Relaxed point defects in Zr2ON2 (C2/m)

Each is one defect in a periodic cell, named by the atoms that it adds and removes. Nearby atoms may have rearranged, and its site needn't be the most stable one. Unless it was free, the lattice is the bulk crystal's, which may come from another functional.

C in place of one N atom (CN29O15Zr30, charge +3), loosely relaxed in r2SCAN:
75
Lattice="5.3525 1.648 8.1054 1.4865 6.5918 -8.0992 -6.839 8.2398 -0.0062" pbc="T T T"
O 1.497 6.601 -8.048
Zr -2.93 11.566 -7.037
Zr 0.77 8.233 -6.547
N -4.064 13.166 -5.716
N 0.51 6.595 -5.302
N 0.513 9.898 -5.347
O -1.907 8.233 -5.032
O -1.91 11.562 -5.049
Zr -4.271 11.527 -4.245
Zr 2.458 6.594 -4.097
Zr -1.046 6.587 -3.884
Zr -1.037 9.895 -3.92
Zr -1.027 13.191 -3.836
O -3.317 9.902 -3.135
O -3.403 13.198 -3.075
O 3.379 8.223 -3.02
N 0.996 9.916 -2.801
N 1.016 3.263 -2.749
N 0.948 6.555 -2.729
N -1.229 8.244 -2.361
N -1.295 4.907 -2.319
N -1.277 11.561 -2.332
N -1.274 14.849 -2.328
Zr 0.755 8.268 -1.57
Zr 0.751 11.557 -1.592
Zr 0.714 4.88 -1.541
Zr -6.16 9.865 -1.526
Zr -2.294 6.567 -1.166
Zr -2.285 9.92 -1.178
Zr 4.357 8.237 -1.071
Zr -2.527 13.179 -1.094
C -3.577 8.251 -0.436
N -4.257 6.975 -0.326
N -4.251 9.529 -0.317
N 2.375 11.514 -0.256
N 2.388 4.963 -0.25
N 2.396 8.236 -0.208
O -0.276 6.696 -0.056
O -0.238 9.783 -0.085
O 0.238 3.19 0.055
O 0.24 13.31 0.069
N -2.452 4.947 0.246
N 4.458 9.913 0.249
N 4.464 6.57 0.26
N -2.431 11.532 0.253
Zr 2.439 3.262 1.066
Zr 2.552 6.57 1.116
Zr 2.549 9.909 1.111
Zr -4.498 8.24 1.468
Zr -0.753 4.969 1.563
Zr 6.115 6.584 1.585
Zr -0.575 8.247 1.573
Zr -0.723 11.534 1.568
N 1.301 4.948 2.302
N 1.292 8.246 2.338
N 1.324 11.551 2.301
N 1.288 1.662 2.386
N -0.964 6.606 2.78
N -0.954 9.894 2.774
N -0.974 13.162 2.797
O 3.404 3.287 3.077
O 3.441 6.577 3.086
O -3.302 8.252 3.08
Zr 1.071 3.305 3.836
Zr 1.087 6.588 3.866
Zr 1.106 9.904 3.905
Zr 4.297 4.918 4.247
Zr -2.493 9.9 4.261
O 1.935 4.949 5.014
O 2.033 8.226 4.966
N -0.47 6.629 5.338
N -0.464 9.891 5.34
N 4.072 3.279 5.768
Zr -0.808 8.258 6.584
Zr 2.811 4.952 6.999

C in place of one N atom (CN29O15Zr30, charge +2, atomic moments summing to 0.6 μB), loosely relaxed in r2SCAN:
75
Lattice="5.3525 1.648 8.1054 1.4865 6.5918 -8.0992 -6.839 8.2398 -0.0062" pbc="T T T"
O -5.325 14.802 -8.009
Zr -2.868 11.522 -7
Zr 0.812 8.23 -6.474
N -4.032 13.203 -5.762
N 0.53 9.869 -5.303
O -2.036 8.281 -5.026
O -1.965 11.523 -4.99
N 0.643 6.766 -4.799
Zr 2.896 6.604 -4.291
Zr -4.277 11.559 -4.244
Zr -1.426 6.594 -3.862
Zr -1.076 9.884 -3.857
Zr -1.018 13.155 -3.828
C 0.788 6.373 -3.503
O 3.476 8.245 -3.092
O -3.398 9.911 -3.102
O -3.304 13.164 -3.086
N 0.955 3.324 -2.783
N 0.999 9.877 -2.776
N -1.32 8.23 -2.352
N -1.365 4.918 -2.259
N -1.256 11.522 -2.312
N -1.283 14.852 -2.302
Zr 0.703 5.062 -1.741
Zr 0.76 11.55 -1.584
Zr 0.62 8.366 -1.477
Zr -6.152 9.965 -1.522
Zr -2.48 9.899 -1.1
Zr -2.46 13.2 -1.067
Zr -2.447 6.56 -1.009
Zr 4.385 8.24 -1.024
N 2.371 4.961 -0.363
N -4.415 6.57 -0.273
N 2.401 8.217 -0.339
N -4.418 9.9 -0.317
N 2.401 11.523 -0.25
O -0.025 6.603 -0.09
O 0.021 9.821 -0.051
O -0.011 3.197 0.082
O -0.019 13.264 0.075
N -2.412 4.914 0.32
N 4.422 6.599 0.345
N -2.402 8.253 0.264
N -2.406 11.548 0.258
N 4.435 9.843 0.367
Zr 2.468 3.307 1.039
Zr 2.436 6.575 1.023
Zr -4.368 8.255 0.992
Zr 2.441 9.866 1.066
Zr -0.67 4.879 1.512
Zr -0.639 14.73 1.492
Zr -0.759 8.202 1.589
Zr -0.761 11.537 1.593
N 1.374 1.66 2.288
N 1.326 4.922 2.304
N 1.287 8.221 2.315
N 1.254 11.553 2.323
N -0.968 6.526 2.764
N -0.976 9.873 2.792
N -0.994 13.204 2.788
O 3.437 3.306 3.1
O 3.373 6.576 3.099
O -3.347 8.231 3.076
Zr 1.023 6.567 3.823
Zr 1.017 9.929 3.84
Zr 1.11 3.296 3.851
Zr 4.252 4.949 4.269
Zr -2.511 9.916 4.288
O 1.914 4.939 5.023
O 1.885 8.24 5.028
N -0.509 6.616 5.318
N -0.514 9.948 5.345
N 4.032 3.316 5.817
Zr -0.734 8.285 6.533
Zr 2.879 4.92 7.073

C in place of one N atom (CN59O30Zr60, charge -1), loosely relaxed in r2SCAN:
150
Lattice="-5.3525 8.2398 -8.1054 -5.3525 -8.2398 -8.1054 -13.678 0 -0.0124" pbc="T T T"
N -19.956 -0.001 -15.945
Zr -21.912 0 -15.151
Zr -18.263 0.001 -14.655
N -9.406 -1.659 -13.892
N -16.248 0 -13.886
N -9.406 1.658 -13.891
N -11.744 0 -13.496
N -18.529 -1.647 -13.434
N -18.529 1.651 -13.433
O -14.158 -1.672 -13.131
O -20.95 0 -13.148
O -14.157 1.672 -13.13
Zr -9.648 -3.29 -12.361
Zr -16.473 -1.651 -12.368
Zr -9.63 0 -12.367
Zr -16.474 1.651 -12.369
Zr -9.648 3.289 -12.36
Zr -13.262 -3.297 -11.959
Zr -20.097 -1.652 -11.966
Zr -13.263 -0.002 -11.967
Zr -20.097 1.65 -11.966
Zr -13.261 3.297 -11.958
O -8.746 -4.945 -11.198
O -15.604 -3.307 -11.2
O -8.702 -1.67 -11.217
O -15.599 -0.001 -11.197
O -8.701 1.669 -11.218
O -15.604 3.306 -11.2
O -8.747 4.944 -11.198
C -11.223 -0.001 -10.952
N -18.037 -4.949 -10.901
N -11.199 -3.322 -10.895
N -18.037 -1.65 -10.895
N -18.037 1.646 -10.895
N -11.2 3.317 -10.894
N -18.037 4.944 -10.901
N -13.496 -4.951 -10.44
N -20.319 -3.304 -10.445
N -13.516 -1.674 -10.431
N -20.323 0 -10.448
N -13.515 1.673 -10.43
N -20.318 3.304 -10.445
N -13.496 4.951 -10.439
Zr -18.312 -6.596 -9.681
Zr -11.486 -4.943 -9.663
Zr -18.31 -3.302 -9.677
Zr -11.495 -1.635 -9.687
Zr -18.314 -0.002 -9.676
Zr -11.495 1.631 -9.685
Zr -18.31 3.298 -9.677
Zr -11.487 4.94 -9.662
Zr -18.313 6.593 -9.682
Zr -14.663 -6.595 -9.179
Zr -7.825 -4.943 -9.178
Zr -14.66 -3.297 -9.182
Zr -7.828 -1.651 -9.18
Zr -14.662 -0.001 -9.184
Zr -7.828 1.648 -9.18
Zr -14.66 3.294 -9.181
Zr -7.825 4.94 -9.178
Zr -14.664 6.592 -9.18
N -16.623 -6.595 -8.392
N -9.785 -4.945 -8.384
N -16.621 -3.297 -8.387
N -9.787 -1.655 -8.385
N -16.62 0 -8.39
N -9.786 1.654 -8.385
N -16.62 3.297 -8.387
N -9.785 4.945 -8.384
N -16.623 6.595 -8.392
O -12.197 -6.599 -8.105
O -19.03 -4.938 -8.128
O -12.204 -3.324 -8.091
O -19.027 -1.647 -8.117
O -12.208 0.002 -8.107
O -19.027 1.645 -8.118
O -12.204 3.324 -8.09
O -19.031 4.937 -8.129
O -12.197 6.599 -8.105
N -7.764 -6.589 -7.843
N -14.608 -4.951 -7.84
N -7.763 -3.295 -7.836
N -14.607 -1.649 -7.836
N -7.764 -0.001 -7.84
N -14.607 1.648 -7.835
N -7.762 3.294 -7.836
N -14.608 4.949 -7.84
N -7.765 6.588 -7.844
Zr -16.566 -1.648 -7.051
Zr -9.723 0 -7.056
Zr -16.566 1.648 -7.051
Zr -9.722 -6.592 -7.044
Zr -16.566 -4.945 -7.045
Zr -9.725 -3.297 -7.048
Zr -9.725 3.297 -7.048
Zr -16.566 4.947 -7.045
Zr -9.723 6.593 -7.044
Zr -6.063 -6.593 -6.561
Zr -12.915 -4.939 -6.552
Zr -12.907 -1.646 -6.562
Zr -12.907 1.648 -6.561
Zr -12.916 4.94 -6.551
Zr -6.063 6.594 -6.562
Zr -6.069 -3.295 -6.549
Zr -6.07 0.001 -6.549
Zr -6.069 3.296 -6.549
N -10.901 -4.941 -5.783
N -4.06 -3.297 -5.775
N -10.897 -1.646 -5.787
N -4.062 -0.001 -5.775
N -10.897 1.645 -5.787
N -4.06 3.296 -5.775
N -10.902 4.94 -5.783
N -6.353 -4.944 -5.332
N -13.185 -3.288 -5.33
N -6.348 -1.646 -5.326
N -13.188 0.001 -5.336
N -6.348 1.649 -5.326
N -13.185 3.291 -5.33
N -6.353 4.945 -5.333
O -15.618 -4.937 -5.038
O -8.797 -3.292 -5.022
O -15.639 -1.646 -5.029
O -8.794 -0.001 -5.026
O -15.638 1.646 -5.029
O -8.797 3.291 -5.022
O -15.618 4.937 -5.038
Zr -11.124 -3.293 -4.267
Zr -4.289 -1.651 -4.256
Zr -11.123 0 -4.272
Zr -4.289 1.651 -4.256
Zr -11.124 3.293 -4.267
Zr -14.748 -3.296 -3.862
Zr -7.911 -1.647 -3.854
Zr -14.749 -0.001 -3.863
Zr -7.911 1.645 -3.854
Zr -14.748 3.294 -3.862
O -10.24 -1.645 -3.098
O -3.401 0 -3.09
O -10.24 1.644 -3.097
N -5.85 -1.649 -2.783
N -12.684 -0.002 -2.799
N -5.85 1.644 -2.784
N -14.974 -1.646 -2.344
N -8.138 -0.001 -2.338
N -14.974 1.646 -2.344
Zr -6.13 -0.002 -1.559
Zr -2.474 -0.001 -1.071
N -4.433 0 -0.279
O -13.679 -0.001 -0.029

C in place of one N atom (CN59O30Zr60, atomic moments summing to 0.7 μB), relaxed in r2SCAN:
150
Lattice="-5.3525 8.2398 -8.1054 -5.3525 -8.2398 -8.1054 -13.678 0 -0.0124" pbc="T T T"
O -10.702 0 -16.188
N -19.944 -0.001 -15.958
Zr -21.901 0.001 -15.182
Zr -18.26 0.001 -14.661
N -9.389 -1.653 -13.895
N -16.25 0 -13.889
N -9.389 1.652 -13.896
N -18.522 -1.651 -13.44
N -11.694 0.003 -13.352
N -18.522 1.654 -13.44
O -20.93 -0.001 -13.153
O -14.169 -1.668 -13.131
O -14.171 1.669 -13.13
Zr -9.629 -3.297 -12.361
Zr -16.486 -1.658 -12.377
Zr -9.494 0.001 -12.377
Zr -16.486 1.659 -12.377
Zr -9.627 3.299 -12.362
Zr -13.273 -3.306 -11.963
Zr -20.076 -1.657 -11.959
Zr -13.384 0 -11.957
Zr -20.075 1.656 -11.958
Zr -13.272 3.305 -11.964
O -8.745 -4.941 -11.193
O -15.605 -3.307 -11.204
O -8.678 -1.669 -11.215
O -15.614 0 -11.192
O -8.679 1.669 -11.215
O -15.605 3.307 -11.203
O -8.745 4.941 -11.193
C -11.242 -0.003 -11.079
N -18.036 -4.956 -10.899
N -11.205 -3.312 -10.898
N -18.037 -1.653 -10.894
N -18.037 1.65 -10.894
N -11.204 3.308 -10.899
N -18.037 4.953 -10.899
N -13.493 -4.948 -10.447
N -20.313 -3.31 -10.441
N -13.524 -1.669 -10.426
N -20.313 0 -10.448
N -13.524 1.669 -10.428
N -20.313 3.31 -10.441
N -13.493 4.947 -10.447
Zr -18.321 -6.595 -9.671
Zr -11.481 -4.95 -9.668
Zr -18.308 -3.306 -9.676
Zr -11.495 -1.654 -9.712
Zr -18.309 -0.001 -9.672
Zr -11.494 1.651 -9.713
Zr -18.308 3.304 -9.675
Zr -11.481 4.946 -9.669
Zr -18.321 6.593 -9.671
Zr -14.659 -6.594 -9.191
Zr -7.813 -4.949 -9.168
Zr -14.666 -3.298 -9.18
Zr -7.81 -1.653 -9.175
Zr -14.661 -0.001 -9.155
Zr -7.81 1.651 -9.175
Zr -14.665 3.295 -9.18
Zr -7.813 4.947 -9.168
Zr -14.659 6.592 -9.192
N -16.617 -6.592 -8.403
N -9.778 -4.944 -8.392
N -16.622 -3.296 -8.384
N -9.787 -1.645 -8.418
N -16.622 0.001 -8.38
N -9.787 1.645 -8.418
N -16.622 3.297 -8.383
N -9.778 4.944 -8.392
N -16.616 6.592 -8.403
O -12.187 -6.593 -8.113
O -5.352 -4.947 -8.101
O -12.194 -3.307 -8.113
O -5.351 -1.65 -8.103
O -12.205 0 -8.147
O -5.351 1.65 -8.103
O -12.194 3.306 -8.115
O -5.353 4.947 -8.101
O -12.187 6.593 -8.114
N -7.757 -6.595 -7.815
N -14.599 -4.951 -7.845
N -7.763 -3.294 -7.832
N -14.606 -1.653 -7.829
N -7.762 0 -7.838
N -14.606 1.653 -7.829
N -7.763 3.293 -7.832
N -14.6 4.95 -7.845
N -7.756 6.594 -7.815
Zr -9.73 -6.587 -7.05
Zr -16.557 -4.948 -7.05
Zr -9.729 -3.289 -7.059
Zr -9.725 0.001 -7.067
Zr -9.729 3.29 -7.059
Zr -9.73 6.589 -7.05
Zr -16.563 -1.649 -7.042
Zr -16.564 1.651 -7.042
Zr -16.557 4.95 -7.05
Zr -12.91 -4.934 -6.557
Zr -12.898 -1.645 -6.565
Zr -12.898 1.647 -6.565
Zr -12.91 4.937 -6.557
Zr -6.066 -6.595 -6.518
Zr -6.065 -3.296 -6.548
Zr -6.067 0.001 -6.548
Zr -6.065 3.299 -6.548
Zr -6.067 6.599 -6.516
N -10.899 -4.934 -5.792
N -4.053 -3.3 -5.771
N -10.889 -1.644 -5.799
N -4.058 0 -5.771
N -10.889 1.644 -5.799
N -4.053 3.3 -5.771
N -10.899 4.934 -5.792
N -6.341 -4.941 -5.321
N -13.181 -3.283 -5.334
N -6.342 -1.647 -5.327
N -13.181 0.002 -5.339
N -6.342 1.651 -5.327
N -13.181 3.286 -5.334
N -6.343 4.945 -5.32
O -15.613 -4.938 -5.034
O -8.795 -3.294 -5.029
O -15.636 -1.646 -5.021
O -8.789 0 -5.034
O -15.636 1.646 -5.02
O -8.795 3.294 -5.03
O -15.614 4.938 -5.034
Zr -11.123 -3.291 -4.27
Zr -4.282 -1.648 -4.251
Zr -11.121 0.001 -4.272
Zr -4.282 1.649 -4.251
Zr -11.123 3.292 -4.271
Zr -14.744 -3.293 -3.86
Zr -7.908 -1.645 -3.864
Zr -14.746 -0.001 -3.861
Zr -7.908 1.645 -3.864
Zr -14.744 3.293 -3.86
O -10.234 -1.644 -3.11
O -3.399 0 -3.084
O -10.234 1.644 -3.11
N -5.847 -1.649 -2.788
N -12.687 -0.002 -2.794
N -5.847 1.645 -2.787
N -14.978 -1.645 -2.335
N -8.132 0 -2.345
N -14.977 1.645 -2.335
Zr -6.123 -0.002 -1.566
Zr -2.463 -0.001 -1.058
N -4.426 0 -0.281

Si in place of one N atom (N29O15SiZr30, charge -1), relaxed in r2SCAN:
75
Lattice="5.3525 1.648 8.1054 1.4865 6.5918 -8.0992 -6.839 8.2398 -0.0062" pbc="T T T"
Zr -2.838 11.557 -6.974
Zr 0.818 8.226 -6.555
N -3.959 13.207 -5.789
N 0.117 6.607 -5.413
N 0.47 9.842 -5.337
O -2.142 8.366 -4.961
O -1.878 11.504 -5.008
Zr -4.34 11.622 -4.265
Zr -1.598 6.586 -3.987
Zr 3.363 6.587 -3.907
Si 0.909 6.66 -3.803
Zr -1.071 9.865 -3.83
Zr -0.918 13.083 -3.818
O 3.666 8.454 -3.071
O -3.478 9.924 -3.066
O -3.234 12.987 -3.042
N 0.97 3.297 -2.783
N 0.969 9.934 -2.764
N -1.401 14.824 -2.405
N -1.355 4.969 -2.279
N -1.395 8.232 -2.267
N -1.269 11.468 -2.305
Zr 0.743 5.054 -1.715
Zr 0.693 8.18 -1.68
Zr -6.087 9.966 -1.532
Zr 0.688 11.483 -1.472
Zr -2.472 6.597 -1.061
Zr -2.507 9.857 -1.082
Zr 4.38 8.266 -0.989
Zr -2.442 13.172 -1.017
N 2.379 4.88 -0.31
N -4.447 6.584 -0.296
N 2.383 8.284 -0.322
N -4.426 9.866 -0.262
N 2.412 11.583 -0.256
O -0.032 3.219 0.041
O 0.078 6.604 -0.034
O 6.786 8.203 0.031
O -0.134 13.258 -0.024
O 0.062 9.921 0.083
N -2.397 4.96 0.305
N 4.383 6.592 0.33
N -2.398 8.228 0.318
N 4.401 9.907 0.343
N -2.4 11.506 0.265
Zr 2.389 6.579 0.979
Zr 2.394 9.91 1.033
Zr 2.5 3.271 1.106
Zr -4.373 8.233 1.121
Zr -0.673 4.868 1.509
Zr -0.686 8.226 1.536
Zr 6.148 6.622 1.569
Zr -0.819 11.563 1.637
N 1.409 1.626 2.327
N 1.299 4.834 2.328
N 1.349 8.22 2.337
N 1.222 11.623 2.322
N -0.905 6.531 2.763
N -0.911 9.861 2.808
N -1.006 13.268 2.791
O 3.654 3.304 3.02
O -3.21 8.22 3.025
O 3.235 6.467 3.125
Zr 1.02 6.499 3.833
Zr 0.987 3.195 3.869
Zr 1.007 9.955 3.85
Zr 4.274 4.965 4.29
Zr -2.417 9.97 4.316
O 1.945 4.884 5.019
O 1.796 8.227 5.045
N -0.522 6.565 5.366
N -0.525 9.899 5.379
N 4.104 3.359 5.837
Zr -0.781 8.227 6.599
Zr 2.883 4.959 7.057

Si in place of one N atom (N29O15SiZr30, charge +1), loosely relaxed in r2SCAN:
75
Lattice="5.3525 1.648 8.1054 1.4865 6.5918 -8.0992 -6.839 8.2398 -0.0062" pbc="T T T"
Zr -2.859 11.52 -7.021
Zr 0.759 8.208 -6.506
N -3.996 13.158 -5.85
N 0.513 9.809 -5.28
O -2.017 8.248 -5.096
O -1.769 11.492 -5.144
N 0.622 6.591 -5.046
Zr 2.765 6.6 -4.3
Zr -4.327 11.525 -4.239
Zr -1.28 6.601 -4
Zr -1.048 9.873 -3.862
Zr -1.063 13.164 -3.844
O -3.265 13.094 -3.26
O 3.559 8.326 -3.242
O -3.399 9.887 -3.15
N 0.968 3.356 -2.714
N 0.984 9.828 -2.733
N -1.297 8.124 -2.462
N -1.286 5.059 -2.439
N -1.313 11.5 -2.315
N -1.252 14.849 -2.345
Si 2.397 6.583 -1.59
Zr -6.153 9.857 -1.577
Zr 0.691 11.567 -1.575
Zr 0.418 8.408 -1.374
Zr 0.4 4.776 -1.309
Zr -2.464 6.583 -1.119
Zr 4.488 8.16 -1.087
Zr -2.589 9.988 -1.114
Zr -2.325 13.278 -1.066
N 2.363 5.147 -0.51
N 2.359 8.034 -0.515
N -4.404 6.575 -0.314
N -4.476 9.918 -0.326
N 2.361 11.514 -0.296
O -0.109 13.194 -0.072
O -0.21 6.584 0.001
O 6.788 8.237 -0.01
O 0.045 9.905 0.046
O 0.02 3.267 0.088
N -2.392 4.878 0.182
N -2.405 8.301 0.177
N 4.37 9.847 0.32
N -2.49 11.566 0.279
N 4.446 6.604 0.433
Zr -4.361 8.251 0.998
Zr 2.387 9.862 1.037
Zr 2.391 3.315 1.09
Zr 2.444 6.578 1.201
Zr -0.762 11.564 1.53
Zr -0.876 4.938 1.644
Zr 6.145 6.622 1.637
Zr -0.796 8.235 1.565
N 1.335 1.661 2.232
N 1.239 4.954 2.222
N 1.28 8.225 2.215
N 1.283 11.554 2.267
N -1.016 6.628 2.808
N -1.008 9.916 2.756
N -0.976 13.202 2.806
O -3.437 8.254 3.026
O 3.4 3.359 3.054
O 3.357 6.555 3.088
Zr 0.975 6.58 3.839
Zr 1.007 9.89 3.801
Zr 1.048 3.324 3.856
Zr -2.559 9.918 4.221
Zr 4.296 4.952 4.259
O 1.951 4.967 4.99
O 1.898 8.245 4.954
N -0.509 6.6 5.315
N -0.499 9.912 5.292
N 4.03 3.32 5.804
Zr -0.748 8.245 6.536
Zr 2.77 4.844 7.009

Si in place of one N atom (N29O15SiZr30, charge +3), loosely relaxed in r2SCAN:
75
Lattice="5.3525 1.648 8.1054 1.4865 6.5918 -8.0992 -6.839 8.2398 -0.0062" pbc="T T T"
Zr -2.843 11.522 -7.012
Zr 0.769 8.192 -6.487
N -3.984 13.146 -5.813
N 0.553 9.796 -5.255
O -1.624 11.496 -5.208
O -2.004 8.25 -5.112
N 0.629 6.58 -5.044
Zr 2.771 6.585 -4.289
Zr -4.356 11.541 -4.206
Zr -1.273 6.607 -3.999
Zr -1.036 9.862 -3.857
Zr -1.058 13.174 -3.845
O 3.557 8.306 -3.226
O -3.255 13.085 -3.24
O -3.403 9.905 -3.14
N 0.955 3.372 -2.685
N 0.986 9.842 -2.715
N -1.291 5.058 -2.457
N -1.286 8.133 -2.48
N -1.288 11.51 -2.355
N -1.233 14.846 -2.359
Si 2.4 6.569 -1.56
Zr -6.147 9.859 -1.58
Zr 0.708 11.572 -1.564
Zr 0.428 8.409 -1.37
Zr 0.362 4.789 -1.265
Zr -2.454 6.589 -1.108
Zr 4.502 8.151 -1.065
Zr -2.587 9.978 -1.112
Zr -2.325 13.263 -1.062
N 2.358 5.136 -0.461
N 2.368 8.024 -0.469
N -4.394 6.573 -0.286
N -4.474 9.913 -0.307
N 2.369 11.514 -0.263
O -0.097 13.179 -0.06
O -0.225 6.611 -0.044
O 6.786 8.223 -0.008
O 0.074 9.891 0.046
O 0.039 3.263 0.099
N -2.36 4.871 0.157
N -2.389 8.31 0.175
N 4.382 9.834 0.3
N -2.483 11.568 0.261
N 4.463 6.593 0.429
Zr -4.344 8.249 1.005
Zr 2.405 9.85 1.019
Zr 2.4 3.311 1.066
Zr 2.475 6.569 1.206
Zr -0.755 11.58 1.543
Zr 6.167 6.616 1.638
Zr -0.789 8.245 1.589
Zr -0.925 4.923 1.697
N 1.292 8.221 2.232
N 1.335 1.641 2.254
N 1.222 4.956 2.257
N 1.283 11.583 2.305
N -0.973 6.643 2.824
N -0.986 9.923 2.76
N -0.982 13.201 2.816
O 3.391 3.357 3.046
O -3.414 8.252 3.03
O 3.34 6.556 3.099
Zr 1.033 9.925 3.804
Zr 1.081 3.291 3.868
Zr 1.016 6.59 3.861
Zr -2.559 9.928 4.216
Zr 4.3 4.961 4.271
O 1.916 4.955 4.998
O 1.88 8.259 4.952
N -0.496 6.588 5.326
N -0.491 9.915 5.294
N 4.042 3.31 5.776
Zr -0.722 8.252 6.524
Zr 2.767 4.845 7.017

Si in place of one N atom (N29O15SiZr30, atomic moments summing to 0.6 μB), relaxed in r2SCAN:
75
Lattice="5.3525 1.648 8.1054 1.4865 6.5918 -8.0992 -6.839 8.2398 -0.0062" pbc="T T T"
Zr -2.839 11.547 -6.978
Zr 0.82 8.217 -6.557
N -3.961 13.218 -5.771
N 0.133 6.596 -5.385
N 0.469 9.831 -5.338
O -2.141 8.359 -4.979
O -1.889 11.506 -5.006
Zr -4.329 11.611 -4.266
Zr -1.596 6.589 -3.987
Zr 3.407 6.577 -3.957
Si 0.918 6.722 -3.78
Zr -1.076 9.862 -3.842
Zr -0.906 13.074 -3.818
O 3.661 8.411 -3.066
O -3.493 9.929 -3.073
O -3.258 13.021 -3.027
N 0.961 3.325 -2.786
N 0.951 9.937 -2.759
N -1.385 14.818 -2.426
N -1.366 4.97 -2.297
N -1.42 8.24 -2.282
N -1.276 11.48 -2.312
Zr 0.703 5.028 -1.675
Zr 0.635 8.224 -1.63
Zr -6.084 9.971 -1.545
Zr 0.687 11.497 -1.473
Zr -2.483 6.594 -1.06
Zr -2.52 9.866 -1.099
Zr 4.411 8.276 -0.985
Zr -2.418 13.164 -1.008
N 2.403 8.253 -0.364
N 2.395 4.916 -0.332
N -4.452 6.577 -0.293
N -4.433 9.88 -0.27
N 2.408 11.572 -0.257
O -0.016 3.246 0.022
O 0.044 6.605 -0.037
O 6.791 8.215 0.025
O 0.072 9.883 0.049
O -0.13 13.248 -0.027
N -2.402 4.951 0.297
N 4.406 6.599 0.325
N -2.406 8.234 0.294
N 4.406 9.903 0.34
N -2.401 11.506 0.261
Zr 2.409 6.583 0.977
Zr 2.382 9.89 1.019
Zr 2.488 3.281 1.106
Zr -4.375 8.239 1.085
Zr -0.68 4.86 1.514
Zr -0.711 8.212 1.544
Zr 6.164 6.617 1.569
Zr -0.828 11.568 1.641
N 1.411 1.623 2.321
N 1.298 4.821 2.322
N 1.342 8.216 2.313
N 1.221 11.615 2.312
N -0.903 6.52 2.764
N -0.905 9.858 2.801
N -0.989 13.271 2.797
O 3.671 3.302 3.003
O -3.196 8.221 2.986
O 3.237 6.473 3.114
Zr 1.026 6.49 3.824
Zr 1.009 9.948 3.837
Zr 0.972 3.178 3.882
Zr 4.267 4.966 4.278
Zr -2.402 9.978 4.306
O 1.941 4.871 5.01
O 1.794 8.223 5.028
N -0.513 6.564 5.361
N -0.52 9.906 5.371
N 4.104 3.356 5.822
Zr -0.771 8.229 6.582
Zr 2.87 4.954 7.047

Si in place of one N atom (N29O15SiZr30, charge +2, atomic moments summing to 0.7 μB), loosely relaxed in r2SCAN:
75
Lattice="5.3525 1.648 8.1054 1.4865 6.5918 -8.0992 -6.839 8.2398 -0.0062" pbc="T T T"
Zr -3.075 11.597 -7.057
Zr 0.799 8.214 -6.555
N -4.157 13.173 -5.771
N 0.518 9.917 -5.368
N 0.505 6.617 -5.326
O -1.946 8.252 -5.006
O -2.083 11.489 -4.917
Zr 2.553 6.617 -4.252
Zr -4.286 11.526 -4.247
Zr -1.028 6.607 -3.885
Zr -1.06 9.904 -3.905
Zr -1.169 13.202 -3.825
O -3.421 9.864 -3.08
O -3.438 13.194 -3.072
O 3.318 8.295 -3.011
N 0.996 3.296 -2.761
N 0.982 6.608 -2.81
N 0.957 9.954 -2.822
N -1.291 4.961 -2.28
N -1.329 11.573 -2.303
N -1.344 14.869 -2.321
N -1.308 8.248 -2.243
Zr 0.776 4.976 -1.592
Zr 0.791 8.271 -1.622
Zr -6.056 9.889 -1.552
Zr 0.727 11.589 -1.603
Zr -2.441 6.603 -1.28
Zr -2.377 9.977 -1.168
Zr 4.33 8.293 -1.104
Zr -2.516 13.22 -1.073
N -4.399 6.653 -0.442
N -4.279 9.82 -0.258
N 2.418 11.549 -0.31
N 2.396 4.927 -0.225
N 2.381 8.319 -0.229
O -0.205 9.832 -0.091
O 0.019 3.298 -0.02
O 0.133 6.616 -0.015
O -6.729 8.255 0.043
O 0.094 13.22 0.04
N 4.419 6.639 0.244
N 4.465 9.934 0.275
N -2.374 11.588 0.269
N -2.391 5.103 0.413
Zr 2.567 3.24 1.091
Zr 2.487 6.613 1.074
Zr -4.556 8.165 1.076
Zr 2.566 9.962 1.092
Zr -0.466 4.808 1.434
Si -2.545 6.58 1.403
Zr -0.467 8.314 1.41
Zr 6.023 6.568 1.617
Zr -0.733 11.536 1.567
N 1.3 1.683 2.33
N 1.283 11.506 2.299
N 1.35 5 2.405
N 1.309 8.197 2.363
N -1.229 6.574 2.551
N -1.009 9.82 2.713
N -0.998 13.135 2.812
O 3.505 6.603 3.045
O 3.412 3.292 3.113
O -3.563 8.305 3.183
Zr 1.048 9.892 3.84
Zr 1.066 3.31 3.858
Zr 1.109 6.58 3.9
Zr -2.537 9.897 4.23
Zr 4.299 4.945 4.293
O 1.993 8.222 4.922
O 1.976 4.99 5.052
N -0.565 6.626 5.208
N -0.509 9.898 5.29
N 4.077 3.304 5.813
Zr -0.812 8.266 6.539
Zr 2.909 5.01 7.065
